Relaxed structures: Zr2In9

In Zr2In9, one Zr atom in 6 was replaced by Nb or Ta. All runs used one cell of 33 atoms, in which the atoms and the lattice relaxed.

Zr2In9 (P-3m1), relaxed in r2SCAN:
{"group": "P-3m1", "cell": {"a": 6.256, "c": 7.802}, "sites": [["In", "3e", 0, 0.5, 0], ["In", "6i", 0.1637, 0.3274, 0.3285], ["Zr", "2d", "1/3", "2/3", 0.6759]]}

Zr2In9 (started in P-3m1), relaxed in PBEsol:
{"group": "P-3", "cell": {"a": 6.202, "c": 7.739}, "sites": [["In", "3e", 0, 0.5, 0], ["In", "6g", 0.1638, 0.8361, 0.3287], ["Zr", "2d", "1/3", "2/3", 0.6752]]}

Zr2In9 (P-3m1), relaxed in r2SCAN+SOC:
{"group": "P-3m1", "cell": {"a": 6.252, "c": 7.796}, "sites": [["In", "3e", 0, 0.5, 0], ["In", "6i", 0.1636, 0.3273, 0.6716], ["Zr", "2d", "1/3", "2/3", 0.3245]]}

Zr2In9 (started in P-3m1), relaxed in HSE03:
{"group": "P-3", "cell": {"a": 6.253, "c": 7.865}, "sites": [["In", "3e", 0, 0.5, 0], ["In", "6g", 0.164, 0.3283, 0.6703], ["Zr", "2d", "1/3", "2/3", 0.3208]]}

Zr2In9 (P-3m1), relaxed in HSE06:
{"group": "P-3m1", "cell": {"a": 6.242, "c": 7.85}, "sites": [["In", "3e", 0, 0.5, 0], ["In", "6i", 0.1641, 0.3281, 0.3295], ["Zr", "2d", "1/3", "2/3", 0.679]]}

Nb substituting for Zr in Zr2In9 (P-3m1), 1 in 6, relaxed in r2SCAN:
{"group": "R3", "cell": {"a": 10.735, "c": 23.944}, "sites": [["In", "9b", 0.0004, 0.8334, 0.6679], ["In", "9b", 0.0007, 0.497, 0.1106], ["In", "9b", 0.0026, 0.1709, 0.8887], ["In", "9b", 0.0051, 0.5025, 0.7777], ["In", "9b", 0.1646, 0.0002, 0.2215], ["In", "9b", 0.165, 0.4959, 0.2239], ["In", "9b", 0.1671, 0.1662, 0.3341], ["In", "9b", 0.1675, 0.6688, 0.6655], ["In", "9b", 0.1694, 0.3391, 0.7779], ["Nb", "3a", 0, 0, 0.0931], ["Zr", "3a", 0, 0, 0.4402], ["Zr", "3a", 0, 0, 0.7733], ["Zr", "9b", 0.0008, 0.6632, 0.23]]}

Nb substituting for Zr in Zr2In9 (P-3m1), 1 in 6, relaxed in PBEsol:
{"group": "R3", "cell": {"a": 10.665, "c": 23.587}, "sites": [["In", "9b", 0, 0.1648, 0.5544], ["In", "9b", 0.0007, 0.8336, 0.0011], ["In", "9b", 0.0007, 0.4967, 0.4438], ["In", "9b", 0.0023, 0.171, 0.2228], ["In", "9b", 0.0041, 0.5018, 0.1107], ["In", "9b", 0.165, 0.4959, 0.5573], ["In", "9b", 0.1671, 0.6676, 0.3337], ["In", "9b", 0.1674, 0.1658, 0.3327], ["In", "9b", 0.1686, 0.338, 0.111], ["Nb", "3a", 0, 0, 0.4293], ["Zr", "3a", 0, 0, 0.1075], ["Zr", "3a", 0, 0, 0.7738], ["Zr", "9b", 0.0004, 0.663, 0.5624]]}

Nb substituting for Zr in Zr2In9 (P-3m1), 1 in 6, relaxed in r2SCAN+SOC:
{"group": "R3", "cell": {"a": 10.729, "c": 23.917}, "sites": [["In", "9b", 0.0007, 0.8335, 0.0012], ["In", "9b", 0.0007, 0.4969, 0.4439], ["In", "9b", 0.0027, 0.1711, 0.2221], ["In", "9b", 0.0051, 0.5025, 0.111], ["In", "9b", 0.1645, 0.0002, 0.5549], ["In", "9b", 0.1649, 0.4957, 0.5573], ["In", "9b", 0.1671, 0.1661, 0.6675], ["In", "9b", 0.1675, 0.6687, 0.9988], ["In", "9b", 0.1694, 0.3392, 0.1112], ["Nb", "3a", 0, 0, 0.4263], ["Zr", "3a", 0, 0, 0.107], ["Zr", "3a", 0, 0, 0.774], ["Zr", "9b", 0.0008, 0.6632, 0.5631]]}

Nb substituting for Zr in Zr2In9 (P-3m1), 1 in 6, relaxed in HSE03:
{"group": "R3", "cell": {"a": 10.741, "c": 24.08}, "sites": [["In", "9b", 0.0003, 0.8334, 0.0012], ["In", "9b", 0.0007, 0.4974, 0.4442], ["In", "9b", 0.0027, 0.1706, 0.2218], ["In", "9b", 0.0054, 0.5028, 0.1111], ["In", "9b", 0.1646, 0.0002, 0.5549], ["In", "9b", 0.1652, 0.4961, 0.557], ["In", "9b", 0.1671, 0.6675, 0.3342], ["In", "9b", 0.168, 0.1653, 0.3321], ["In", "9b", 0.1697, 0.8302, 0.1113], ["Nb", "3a", 0, 0, 0.4254], ["Zr", "3a", 0, 0, 0.106], ["Zr", "3a", 0, 0, 0.773], ["Zr", "9b", 0.001, 0.6634, 0.5641]]}

Nb substituting for Zr in Zr2In9 (P-3m1), 1 in 6, relaxed in HSE06:
{"group": "R3", "cell": {"a": 10.721, "c": 24.047}, "sites": [["In", "9b", 0.0003, 0.8333, 0.0012], ["In", "9b", 0.0008, 0.4973, 0.4441], ["In", "9b", 0.0028, 0.1708, 0.2217], ["In", "9b", 0.0055, 0.5029, 0.1111], ["In", "9b", 0.1645, 0.0002, 0.5549], ["In", "9b", 0.1651, 0.4959, 0.5571], ["In", "9b", 0.1671, 0.1662, 0.6675], ["In", "9b", 0.1681, 0.6697, 0.9987], ["In", "9b", 0.1697, 0.8302, 0.1113], ["Nb", "3a", 0, 0, 0.4251], ["Zr", "3a", 0, 0, 0.1061], ["Zr", "3a", 0, 0, 0.7732], ["Zr", "9b", 0.001, 0.6633, 0.5641]]}

Ta substituting for Zr in Zr2In9 (P-3m1), 1 in 6, relaxed in r2SCAN:
{"group": "R3", "cell": {"a": 10.734, "c": 23.95}, "sites": [["In", "9b", 0.0001, 0.8333, 0.668], ["In", "9b", 0.0007, 0.4967, 0.1105], ["In", "9b", 0.0029, 0.1712, 0.8888], ["In", "9b", 0.0056, 0.5029, 0.7778], ["In", "9b", 0.164, 0.0002, 0.2211], ["In", "9b", 0.165, 0.4956, 0.2239], ["In", "9b", 0.1669, 0.6673, 0.0007], ["In", "9b", 0.1675, 0.6687, 0.6656], ["In", "9b", 0.1697, 0.8301, 0.7781], ["Ta", "3a", 0, 0, 0.093], ["Zr", "3a", 0, 0, 0.44], ["Zr", "3a", 0, 0, 0.7733], ["Zr", "9b", 0.0008, 0.6626, 0.2301]]}

Ta substituting for Zr in Zr2In9 (P-3m1), 1 in 6, relaxed in PBEsol:
{"group": "R3", "cell": {"a": 10.673, "c": 23.547}, "sites": [["In", "9b", 0.0004, 0.8334, 0.6678], ["In", "9b", 0.0007, 0.4964, 0.1103], ["In", "9b", 0.0025, 0.1712, 0.8896], ["In", "9b", 0.0043, 0.5018, 0.7774], ["In", "9b", 0.1645, 0, 0.2209], ["In", "9b", 0.1649, 0.4956, 0.2241], ["In", "9b", 0.1668, 0.6672, 0.0003], ["In", "9b", 0.1674, 0.1659, 0.9995], ["In", "9b", 0.1687, 0.3381, 0.7777], ["Ta", "3a", 0, 0, 0.0966], ["Zr", "3a", 0, 0, 0.4404], ["Zr", "3a", 0, 0, 0.7743], ["Zr", "9b", 0.0004, 0.6624, 0.2287]]}

Ta substituting for Zr in Zr2In9 (P-3m1), 1 in 6, relaxed in r2SCAN+SOC:
{"group": "R3", "cell": {"a": 10.73, "c": 23.911}, "sites": [["In", "9b", 0.0003, 0.8334, 0.668], ["In", "9b", 0.0007, 0.4966, 0.1105], ["In", "9b", 0.0029, 0.1713, 0.8888], ["In", "9b", 0.0055, 0.5028, 0.7777], ["In", "9b", 0.1641, 0.0002, 0.2211], ["In", "9b", 0.1649, 0.4954, 0.224], ["In", "9b", 0.167, 0.6673, 0.0007], ["In", "9b", 0.1675, 0.6686, 0.6656], ["In", "9b", 0.1698, 0.8302, 0.778], ["Ta", "3a", 0, 0, 0.0932], ["Zr", "3a", 0, 0, 0.4403], ["Zr", "3a", 0, 0, 0.7737], ["Zr", "9b", 0.0008, 0.6625, 0.2298]]}

Ta substituting for Zr in Zr2In9 (P-3m1), 1 in 6, relaxed in HSE03:
{"group": "R3", "cell": {"a": 10.742, "c": 24.095}, "sites": [["In", "9b", 0.0007, 0.4972, 0.1108], ["In", "9b", 0.0028, 0.1707, 0.8885], ["In", "9b", 0.0056, 0.503, 0.7778], ["In", "9b", 0.1642, 0.0003, 0.2213], ["In", "9b", 0.1652, 0.496, 0.2237], ["In", "9b", 0.1666, 0.6668, 0.3346], ["In", "9b", 0.1669, 0.6673, 0.0008], ["In", "9b", 0.168, 0.6695, 0.6654], ["In", "9b", 0.1695, 0.8299, 0.7782], ["Ta", "3a", 0, 0, 0.0922], ["Zr", "3a", 0, 0, 0.4393], ["Zr", "3a", 0, 0, 0.7726], ["Zr", "9b", 0.001, 0.663, 0.2309]]}

Ta substituting for Zr in Zr2In9 (P-3m1), 1 in 6, relaxed in HSE06:
{"group": "R3", "cell": {"a": 10.721, "c": 24.07}, "sites": [["In", "9b", 0.0008, 0.4971, 0.4441], ["In", "9b", 0.003, 0.1709, 0.2218], ["In", "9b", 0.0057, 0.503, 0.1112], ["In", "9b", 0.1641, 0.0003, 0.5546], ["In", "9b", 0.1651, 0.4957, 0.5571], ["In", "9b", 0.1667, 0.6669, 0.668], ["In", "9b", 0.167, 0.6674, 0.3341], ["In", "9b", 0.1681, 0.6699, 0.9987], ["In", "9b", 0.1696, 0.8298, 0.1116], ["Ta", "3a", 0, 0, 0.4251], ["Zr", "3a", 0, 0, 0.106], ["Zr", "3a", 0, 0, 0.7728], ["Zr", "9b", 0.0011, 0.6628, 0.5642]]}
